Relaxed structures: C2/c Nb2O5(100) on P63mc BeO(0001)B

2 cells of Nb2O5(100) on 8 of BeO(0001)B, with [001] along [11-20]; the film is strained by −3.0% and −4.3% in the plane and +3.0% along its normal. The learned potential PET-MAD placed the film on the substrate, for up to three pairs of terminations. DFT then relaxed up to 6 Å on each side of the interface, with the rest of the substrate held and the rest of the film rigid, and the same atoms of each slab alone.

The interface (72 Be, 24 Nb and 132 O atoms), relaxed in r2SCAN+rVV10:
228
Lattice="5.3774 0 0 0 9.3139 0 0 0 51.84" pbc="T T F"
O 2.693 4.628 6.732
O 0.005 9.285 6.732
Be 1.168 0.667 7.706
Be 4.239 0.66 7.695
Be 2.678 3.329 7.68
Be 1.55 5.317 7.695
Be 3.857 5.324 7.706
Be 5.366 7.986 7.68
O 2.691 1.535 8.007
O 0.002 6.191 8.007
Be 5.376 3.11 8.321
Be 2.687 7.767 8.321
O 0.01 1.595 8.466
O 1.302 3.859 8.463
O 4.056 3.853 8.467
O 2.699 6.251 8.466
O 1.367 8.51 8.467
O 3.991 8.515 8.463
Be 2.692 1.553 9.887
Be 0.003 6.209 9.887
Be 5.375 1.518 10.075
Be 1.37 3.886 10.076
Be 4.024 3.886 10.07
Be 2.686 6.175 10.075
Be 1.336 8.543 10.07
Be 4.059 8.543 10.076
O 1.372 0.784 10.549
O 2.701 3.077 10.548
O 4.061 5.442 10.549
O 0.012 7.734 10.548
O 4.007 0.78 10.55
O 0.006 3.094 10.581
O 1.318 5.437 10.55
O 2.695 7.751 10.581
Be 1.344 0.776 12.204
Be 4.033 0.776 12.204
Be 0 3.105 12.204
Be 2.689 3.105 12.204
Be 1.344 5.433 12.204
Be 4.033 5.433 12.204
Be 0 7.762 12.204
Be 2.689 7.762 12.204
O 0 1.552 12.737
O 2.689 1.552 12.737
O 1.344 3.881 12.737
O 4.033 3.881 12.737
O 0 6.209 12.737
O 2.689 6.209 12.737
O 1.344 8.538 12.737
O 4.033 8.538 12.737
Be 0 1.552 14.387
Be 2.689 1.552 14.387
Be 1.344 3.881 14.387
Be 4.033 3.881 14.387
Be 0 6.209 14.387
Be 2.689 6.209 14.387
Be 1.344 8.538 14.387
Be 4.033 8.538 14.387
O 1.344 0.776 14.92
O 4.033 0.776 14.92
O 0 3.105 14.92
O 2.689 3.105 14.92
O 1.344 5.433 14.92
O 4.033 5.433 14.92
O 0 7.762 14.92
O 2.689 7.762 14.92
Be 1.344 0.776 16.57
Be 4.033 0.776 16.57
Be 0 3.105 16.57
Be 2.689 3.105 16.57
Be 1.344 5.433 16.57
Be 4.033 5.433 16.57
Be 0 7.762 16.57
Be 2.689 7.762 16.57
O 0 1.552 17.103
O 2.689 1.552 17.103
O 1.344 3.881 17.103
O 4.033 3.881 17.103
O 0 6.209 17.103
O 2.689 6.209 17.103
O 1.344 8.538 17.103
O 4.033 8.538 17.103
Be 0 1.552 18.753
Be 2.689 1.552 18.753
Be 1.344 3.881 18.753
Be 4.033 3.881 18.753
Be 0 6.209 18.753
Be 2.689 6.209 18.753
Be 1.344 8.538 18.753
Be 4.033 8.538 18.753
O 1.344 0.776 19.286
O 4.033 0.776 19.286
O 0 3.105 19.286
O 2.689 3.105 19.286
O 1.344 5.433 19.286
O 4.033 5.433 19.286
O 0 7.762 19.286
O 2.689 7.762 19.286
Be 1.344 0.776 20.936
Be 4.033 0.776 20.936
Be 0 3.105 20.936
Be 2.689 3.105 20.936
Be 1.344 5.433 20.936
Be 4.033 5.433 20.936
Be 0 7.762 20.936
Be 2.689 7.762 20.936
O 0 1.552 21.469
O 2.689 1.552 21.469
O 1.344 3.881 21.469
O 4.033 3.881 21.469
O 0 6.209 21.469
O 2.689 6.209 21.469
O 1.344 8.538 21.469
O 4.033 8.538 21.469
Be 2.693 1.54 23.116
Be 0.005 1.554 23.119
Be 1.336 3.877 23.111
Be 4.05 3.885 23.111
Be 2.685 6.199 23.114
Be 5.373 6.212 23.116
Be 1.329 8.544 23.113
Be 4.042 8.536 23.113
O 1.328 0.775 23.638
O 2.697 3.112 23.597
O 1.317 5.419 23.646
O 4.05 5.432 23.633
O 2.683 7.771 23.601
O 4.061 0.762 23.654
O 0.006 3.1 23.715
O 5.372 7.759 23.716
Be 2.725 3.039 25.194
Be 2.656 7.696 25.199
Be 1.387 0.804 25.293
Be 4.004 0.784 25.304
Be 1.377 5.436 25.289
Be 3.99 5.456 25.282
Be 0.005 3.127 25.407
Be 5.374 7.787 25.405
O 2.707 1.544 25.68
O 2.672 6.197 25.672
O 3.985 3.923 25.841
O 1.395 8.582 25.845
O 1.46 3.858 25.885
O 5.35 6.215 25.948
O 3.922 8.514 25.904
O 0.027 1.559 25.964
Nb 2.717 4.015 27.692
Nb 2.649 8.672 27.703
O 3.775 2.479 27.819
O 1.605 7.122 27.801
O 1.769 0.892 28.113
Nb 5.276 1.466 28.119
O 3.6 5.547 28.113
Nb 0.097 6.109 28.079
O 0.828 4.461 28.221
O 4.515 9.146 28.274
O 2.639 3.539 29.623
O 2.663 8.175 29.637
O 5.27 6.985 29.731
O 0.099 2.333 29.775
O 0.689 0.172 31.113
O 3.378 0.949 31.104
O 0.69 4.85 31.116
O 3.367 5.584 31.146
Nb 2.262 3.961 31.409
Nb 2.268 8.623 31.41
Nb 4.947 1.772 31.539
Nb 4.942 6.431 31.533
O 1.349 7.161 32.343
O 1.356 2.507 32.356
O 4.036 3.276 32.35
O 4.032 7.939 32.351
O 2.308 0.19 33.439
O 5 0.923 33.441
O 2.308 4.847 33.439
O 5 5.58 33.441
Nb 1.4 1.631 34.337
Nb 4.099 4.114 34.328
Nb 1.4 6.288 34.337
Nb 4.099 8.771 34.328
O 2.909 2.58 34.71
O 0.231 3.198 34.719
O 2.909 7.237 34.71
O 0.231 7.854 34.719
O 3.713 0.134 36.075
O 1.011 0.975 36.08
O 3.713 4.791 36.075
O 1.011 5.632 36.08
O 4.481 2.573 37.432
O 1.799 3.193 37.444
O 4.481 7.23 37.432
O 1.799 7.851 37.444
Nb 0.609 1.656 37.822
Nb 3.308 4.137 37.816
Nb 0.609 6.313 37.822
Nb 3.308 8.794 37.816
O 5.088 0.192 38.711
O 2.403 0.925 38.712
O 5.088 4.848 38.711
O 2.403 5.582 38.712
O 0.7 2.519 39.787
O 3.392 3.252 39.79
O 0.7 7.176 39.787
O 3.392 7.909 39.79
Nb 2.488 1.796 40.672
Nb 5.174 3.977 40.678
Nb 2.488 6.453 40.672
Nb 5.174 8.633 40.678
O 1.307 0.243 41.066
O 3.997 0.87 41.069
O 1.307 4.9 41.066
O 3.997 5.527 41.069
O 2.079 2.473 42.415
O 4.775 3.294 42.419
O 2.079 7.13 42.415
O 4.775 7.95 42.419
O 2.964 0.3 44.138
O 0.27 0.819 44.142
O 2.964 4.957 44.138
O 0.27 5.476 44.142
Nb 1.929 1.866 44.193
Nb 4.623 3.885 44.202
Nb 1.929 6.523 44.193
Nb 4.623 8.542 44.202
O 3.413 2.656 45.103
O 0.731 3.121 45.103
O 3.413 7.313 45.103
O 0.731 7.778 45.103

The strained slab of C2/c Nb2O5(100) alone (24 Nb and 60 O atoms), relaxed in r2SCAN+rVV10:
84
Lattice="5.3774 0 0 0 9.3139 0 0 0 32" pbc="T T F"
O 3.96 2.69 6.998
O 1.266 3.085 7.007
O 4.015 7.22 7.034
O 1.32 7.855 7.03
O 4.437 0.32 7.739
O 1.763 5.451 7.759
Nb 0.185 1.857 7.904
Nb 2.867 3.882 7.904
Nb 0.165 6.506 7.904
Nb 2.851 8.544 7.889
O 1.764 0.807 8.162
O 4.452 4.954 8.172
O 5.316 2.465 9.682
O 2.631 3.276 9.684
O 0.064 7.142 9.686
O 2.75 7.925 9.679
O 0.757 0.227 11.023
O 3.436 0.859 11.044
O 0.747 4.883 11.04
O 3.443 5.52 11.024
Nb 4.958 1.78 11.418
Nb 2.268 3.959 11.421
Nb 4.962 6.442 11.403
Nb 2.271 8.609 11.403
O 1.362 2.501 12.305
O 4.054 3.245 12.304
O 1.369 7.162 12.306
O 4.06 7.897 12.304
O 2.333 0.178 13.378
O 5.024 0.911 13.381
O 2.333 4.835 13.378
O 5.024 5.568 13.381
Nb 1.424 1.619 14.277
Nb 4.123 4.102 14.268
Nb 1.424 6.276 14.277
Nb 4.123 8.758 14.268
O 2.933 2.567 14.649
O 2.933 7.225 14.649
O 0.255 3.185 14.659
O 0.255 7.842 14.659
O 3.737 0.122 16.014
O 1.035 0.963 16.02
O 3.737 4.779 16.014
O 1.035 5.62 16.02
O 4.506 2.561 17.371
O 1.823 3.181 17.383
O 4.506 7.218 17.371
O 1.823 7.838 17.383
Nb 0.633 1.644 17.762
Nb 3.333 4.125 17.755
Nb 0.633 6.301 17.762
Nb 3.333 8.782 17.755
O 5.112 0.179 18.651
O 2.427 0.913 18.652
O 5.112 4.836 18.651
O 2.427 5.57 18.652
O 0.724 2.507 19.727
O 3.416 3.239 19.73
O 0.724 7.164 19.727
O 3.416 7.896 19.73
Nb 2.512 1.784 20.611
Nb 5.198 3.964 20.617
Nb 2.512 6.441 20.611
Nb 5.198 8.621 20.617
O 1.331 0.231 21.005
O 4.021 0.858 21.009
O 1.331 4.888 21.005
O 4.021 5.515 21.009
O 2.104 2.461 22.355
O 4.799 3.281 22.358
O 2.104 7.118 22.355
O 4.799 7.938 22.358
O 2.989 0.288 24.077
O 0.294 0.806 24.081
Nb 1.954 1.854 24.133
Nb 4.648 3.873 24.141
O 2.989 4.945 24.077
O 0.294 5.463 24.081
Nb 1.954 6.511 24.133
Nb 4.648 8.53 24.141
O 3.438 2.644 25.042
O 0.756 3.109 25.043
O 3.438 7.301 25.042
O 0.756 7.766 25.043

The interface (72 Be, 24 Nb and 132 O atoms), relaxed in r2SCAN+rVV10:
228
Lattice="5.3774 0 0 0 9.3139 0 0 0 51.2" pbc="T T F"
Be 2.721 1.573 6.51
Be 5.344 1.572 6.511
Be 4.033 3.843 6.512
Be 0.032 6.23 6.51
Be 2.655 6.229 6.511
Be 1.345 8.5 6.512
O 1.345 0.776 6.668
O 4.032 0.836 6.708
O 2.739 3.077 6.707
O 5.326 3.075 6.707
O 4.033 5.433 6.668
O 1.344 5.493 6.708
O 0.051 7.734 6.707
O 2.637 7.732 6.707
Be 4.034 0.738 8.307
Be 0.033 3.122 8.306
Be 2.657 3.123 8.307
Be 1.345 5.395 8.307
Be 2.722 7.779 8.306
Be 5.346 7.78 8.307
Be 1.345 0.775 8.424
Be 4.034 5.432 8.424
O 0.006 1.547 8.879
O 2.683 1.548 8.879
O 1.344 3.88 8.895
O 4.033 3.886 8.879
O 2.695 6.204 8.879
O 5.372 6.205 8.879
O 1.345 8.543 8.879
O 4.033 8.537 8.895
Be 0 1.552 10.524
Be 2.689 1.552 10.524
Be 1.344 3.881 10.524
Be 4.033 3.881 10.524
Be 0 6.209 10.524
Be 2.689 6.209 10.524
Be 1.344 8.538 10.524
Be 4.033 8.538 10.524
O 1.344 0.776 11.057
O 4.033 0.776 11.057
O 0 3.105 11.057
O 2.689 3.105 11.057
O 1.344 5.433 11.057
O 4.033 5.433 11.057
O 0 7.762 11.057
O 2.689 7.762 11.057
Be 1.344 0.776 12.707
Be 4.033 0.776 12.707
Be 0 3.105 12.707
Be 2.689 3.105 12.707
Be 1.344 5.433 12.707
Be 4.033 5.433 12.707
Be 0 7.762 12.707
Be 2.689 7.762 12.707
O 0 1.552 13.241
O 2.689 1.552 13.241
O 1.344 3.881 13.241
O 4.033 3.881 13.241
O 0 6.209 13.241
O 2.689 6.209 13.241
O 1.344 8.538 13.241
O 4.033 8.538 13.241
Be 0 1.552 14.891
Be 2.689 1.552 14.891
Be 1.344 3.881 14.891
Be 4.033 3.881 14.891
Be 0 6.209 14.891
Be 2.689 6.209 14.891
Be 1.344 8.538 14.891
Be 4.033 8.538 14.891
O 1.344 0.776 15.424
O 4.033 0.776 15.424
O 0 3.105 15.424
O 2.689 3.105 15.424
O 1.344 5.433 15.424
O 4.033 5.433 15.424
O 0 7.762 15.424
O 2.689 7.762 15.424
Be 1.344 0.776 17.074
Be 4.033 0.776 17.074
Be 0 3.105 17.074
Be 2.689 3.105 17.074
Be 1.344 5.433 17.074
Be 4.033 5.433 17.074
Be 0 7.762 17.074
Be 2.689 7.762 17.074
O 0 1.552 17.607
O 2.689 1.552 17.607
O 1.344 3.881 17.607
O 4.033 3.881 17.607
O 0 6.209 17.607
O 2.689 6.209 17.607
O 1.344 8.538 17.607
O 4.033 8.538 17.607
Be 0 1.552 19.257
Be 2.689 1.552 19.257
Be 1.344 3.881 19.257
Be 4.033 3.881 19.257
Be 0 6.209 19.257
Be 2.689 6.209 19.257
Be 1.344 8.538 19.257
Be 4.033 8.538 19.257
O 1.344 0.776 19.79
O 4.033 0.776 19.79
O 0 3.105 19.79
O 2.689 3.105 19.79
O 1.344 5.433 19.79
O 4.033 5.433 19.79
O 0 7.762 19.79
O 2.689 7.762 19.79
Be 1.35 0.788 21.449
Be 5.372 3.109 21.426
Be 2.688 7.766 21.416
Be 4.021 0.786 21.451
Be 2.688 3.1 21.454
Be 1.338 5.439 21.453
Be 4.039 5.44 21.452
Be 5.372 7.757 21.451
O 5.372 1.555 21.939
O 1.343 3.884 21.944
O 1.345 8.539 21.937
O 2.687 1.56 22.047
O 4.026 3.892 21.967
O 2.693 6.219 21.959
O 5.374 6.211 22.04
O 4.022 8.541 21.954
Be 5.375 1.639 23.566
Be 1.263 3.844 23.571
Be 4.103 3.839 23.608
Be 2.679 6.314 23.588
Be 1.409 8.509 23.555
Be 3.944 8.503 23.587
Be 2.678 1.554 23.813
Be 0.012 6.226 23.779
O 5.376 3.102 24.065
O 2.666 7.777 24.12
O 1.262 0.736 24.172
O 4.108 0.745 24.21
O 2.674 3.204 24.235
O 1.415 5.404 24.173
O 5.373 7.848 24.165
O 3.971 5.421 24.266
Be 2.648 4.69 24.94
Be 0.003 9.297 24.908
O 2.716 4.776 26.539
O 0.055 9.181 26.505
O 2.729 0.332 26.749
O 0.124 4.173 26.737
O 0.455 6.724 27.183
Nb 4.363 5.551 27.304
Nb 1.687 8.194 27.368
O 3.19 7.149 27.502
Nb 4.314 0.989 27.584
Nb 1.656 3.461 27.639
O 3.396 2.627 27.736
O 0.661 1.927 27.897
O 4.196 5.114 29.144
O 1.405 8.703 29.165
O 4.132 0.267 29.307
O 1.513 4.258 29.33
O 2.186 1.916 30.589
O 4.874 2.607 30.587
O 2.23 6.609 30.618
O 4.906 7.223 30.642
Nb 3.742 5.663 30.932
Nb 3.725 1.036 31.016
Nb 1.034 3.489 31.028
Nb 1.046 8.163 30.969
O 0.147 0.312 31.864
O 2.842 4.213 31.865
O 0.131 4.955 31.873
O 2.821 8.879 31.872
O 3.796 1.891 32.95
O 1.104 2.624 32.947
O 3.796 6.548 32.95
O 1.104 7.281 32.947
Nb 0.196 1.184 33.846
Nb 2.894 3.357 33.837
Nb 0.196 5.84 33.846
Nb 2.894 8.014 33.837
O 1.705 0.235 34.218
O 4.404 4.274 34.227
O 1.705 4.892 34.218
O 4.404 8.931 34.227
O 5.184 1.839 35.589
O 2.509 2.68 35.583
O 5.184 6.496 35.589
O 2.509 7.337 35.583
O 3.277 0.241 36.94
O 3.277 4.898 36.94
O 0.595 4.278 36.952
O 0.595 8.934 36.952
Nb 4.782 1.158 37.33
Nb 2.104 3.334 37.324
Nb 4.782 5.815 37.33
Nb 2.104 7.991 37.324
O 1.199 1.889 38.221
O 3.884 2.623 38.219
O 1.199 6.546 38.221
O 3.884 7.28 38.219
O 4.873 0.295 39.296
O 2.188 4.22 39.298
O 4.873 4.952 39.296
O 2.188 8.877 39.298
Nb 1.284 1.018 40.18
Nb 3.97 3.495 40.186
Nb 1.284 5.675 40.18
Nb 3.97 8.152 40.186
O 2.793 1.944 40.578
O 0.103 2.571 40.574
O 2.793 6.601 40.578
O 0.103 7.228 40.574
O 0.875 0.341 41.923
O 3.571 4.178 41.927
O 0.875 4.998 41.923
O 3.571 8.835 41.927
O 4.443 1.996 43.65
O 1.76 2.514 43.646
O 4.443 6.652 43.65
O 1.76 7.171 43.646
Nb 0.725 0.948 43.701
Nb 3.419 3.586 43.71
Nb 0.725 5.605 43.701
Nb 3.419 8.243 43.71
O 2.209 0.158 44.611
O 4.905 4.35 44.612
O 2.209 4.815 44.611
O 4.905 9.007 44.612
